Relaxed crystal structures

Sc3Si2 (P63mc), relaxed in r2SCAN:
{"group": "P6_3mc", "cell": {"a": 13.841, "c": 5.867}, "sites": [["Sc", "12d", 0.3338, 0.005, 0], ["Sc", "6c", 0.0804, 0.9196, 0.2513], ["Sc", "6c", 0.4202, 0.5798, 0.2527], ["Sc", "6c", 0.7539, 0.2461, 0.2478], ["Si", "6c", 0.2013, 0.7987, 0.2411], ["Si", "6c", 0.5365, 0.4635, 0.2517], ["Si", "6c", 0.8706, 0.1294, 0.2568], ["Si", "2b", "1/3", "2/3", -0.0012]]}

Y3Si2 (P63mc), relaxed in r2SCAN:
{"group": "P6_3mc", "cell": {"a": 14.828, "c": 6.44}, "sites": [["Y", "12d", 0.3339, 0.0067, 0], ["Y", "6c", 0.0807, 0.9193, 0.2473], ["Y", "6c", 0.4199, 0.5801, 0.2474], ["Y", "6c", 0.7528, 0.2472, 0.259], ["Si", "6c", 0.2008, 0.7992, 0.2387], ["Si", "6c", 0.5362, 0.4638, 0.252], ["Si", "6c", 0.8704, 0.1296, 0.2578], ["Si", "2b", "1/3", "2/3", 0.0047]]}

Lu3Si2 (P4/mbm), relaxed in r2SCAN:
{"group": "P4/mbm", "cell": {"a": 7.263, "c": 4.103}, "sites": [["Lu", "2a", 0, 0, 0], ["Lu", "4h", 0.1753, 0.6753, 0.5], ["Si", "4g", 0.3806, 0.8806, 0]]}

Ti3Si2 (P63mc), relaxed in r2SCAN:
{"group": "P6_3mc", "cell": {"a": 13.024, "c": 5.19}, "sites": [["Ti", "12d", 0.3323, -0.0005, 0], ["Ti", "6c", 0.0827, 0.9173, 0.2488], ["Ti", "6c", 0.4214, 0.5786, 0.262], ["Ti", "6c", 0.7565, 0.2435, 0.2392], ["Si", "6c", 0.2017, 0.7983, 0.2463], ["Si", "6c", 0.5366, 0.4634, 0.2554], ["Si", "6c", 0.8714, 0.1286, 0.2484], ["Si", "2b", "1/3", "2/3", -0.0042]]}

Ti36Si24N (P4/m), no spin, relaxed in r2SCAN:
{"group": "P4/m", "cell": {"a": 9.41, "c": 10.28}, "sites": [["N", "1a", 0, 0, 0], ["Ti", "2g", 0, 0, 0.1882], ["Ti", "1b", 0, 0, 0.5], ["Ti", "2h", 0.5, 0.5, 0.1632], ["Ti", "1d", 0.5, 0.5, 0.5], ["Ti", "4i", 0, 0.5, 0.1663], ["Ti", "2f", 0, 0.5, 0.5], ["Ti", "4j", 0.0728, 0.233, 0], ["Ti", "4j", 0.5811, 0.7537, 0], ["Ti", "8l", 0.0796, 0.2518, 0.3351], ["Ti", "8l", 0.5764, 0.7482, 0.3326], ["Si", "8l", 0.1234, 0.7461, 0.1735], ["Si", "8l", 0.6236, 0.2483, 0.1642], ["Si", "4k", 0.1238, 0.749, 0.5], ["Si", "4k", 0.6225, 0.2513, 0.5]]}

Zr3Si2 (P63mc), no spin, relaxed in r2SCAN:
{"group": "P6_3mc", "cell": {"a": 13.974, "c": 5.638}, "sites": [["Zr", "12d", 0.3315, -0.0014, 0], ["Zr", "6c", 0.0839, 0.9161, 0.2488], ["Zr", "6c", 0.4211, 0.5789, 0.2583], ["Zr", "6c", 0.7557, 0.2443, 0.2425], ["Si", "6c", 0.2025, 0.7975, 0.2499], ["Si", "6c", 0.5368, 0.4632, 0.2527], ["Si", "6c", 0.872, 0.128, 0.2476], ["Si", "2b", "1/3", "2/3", -0.003]]}

Ti3Si2 (P63mc), relaxed in LDA:
{"group": "P6_3mc", "cell": {"a": 12.844, "c": 5.095}, "sites": [["Ti", "12d", 0.3329, 0.0007, 0], ["Ti", "6c", 0.0822, 0.9178, 0.2509], ["Ti", "6c", 0.4215, 0.5785, 0.2641], ["Ti", "6c", 0.7564, 0.2436, 0.2352], ["Si", "6c", 0.2019, 0.7981, 0.2418], ["Si", "6c", 0.5369, 0.4631, 0.2571], ["Si", "6c", 0.8714, 0.1286, 0.2514], ["Si", "2b", "1/3", "2/3", -0.0046]]}

Ti3Si2 (P63/mmc), relaxed in r2SCAN:
{"group": "P6_3/mmc", "cell": {"a": 13.04, "c": 5.154}, "sites": [["Ti", "6h", 0.0927, 0.1854, 0.25], ["Ti", "6h", 0.4179, 0.8358, 0.25], ["Ti", "6h", 0.7476, 0.4952, 0.25], ["Ti", "12i", 0.3349, 0, 0], ["Si", "2a", 0, 0, 0], ["Si", "6h", 0.2056, 0.4112, 0.25], ["Si", "6h", 0.5367, 0.0734, 0.25], ["Si", "6h", 0.8654, 0.7308, 0.25]]}

Ti3Si2 (P6322), relaxed in r2SCAN:
{"group": "P6_322", "cell": {"a": 7.435, "c": 25.437}, "sites": [["Ti", "6g", 0.25, 0, 0], ["Ti", "12i", 0.2485, 0.0001, 0.1997], ["Ti", "12i", 0.2504, 0.0009, 0.3992], ["Ti", "4f", "1/3", "2/3", 0.1535], ["Ti", "4f", "1/3", "2/3", 0.0505], ["Ti", "4f", "1/3", "2/3", 0.5505], ["Ti", "4f", "1/3", "2/3", 0.6494], ["Ti", "2d", "1/3", "2/3", 0.75], ["Si", "2c", "1/3", "2/3", 0.25], ["Si", "6g", 0.6075, 0, 0], ["Si", "12i", 0.6101, 0.0043, 0.2], ["Si", "12i", 0.6062, -0.0025, 0.3999]]}
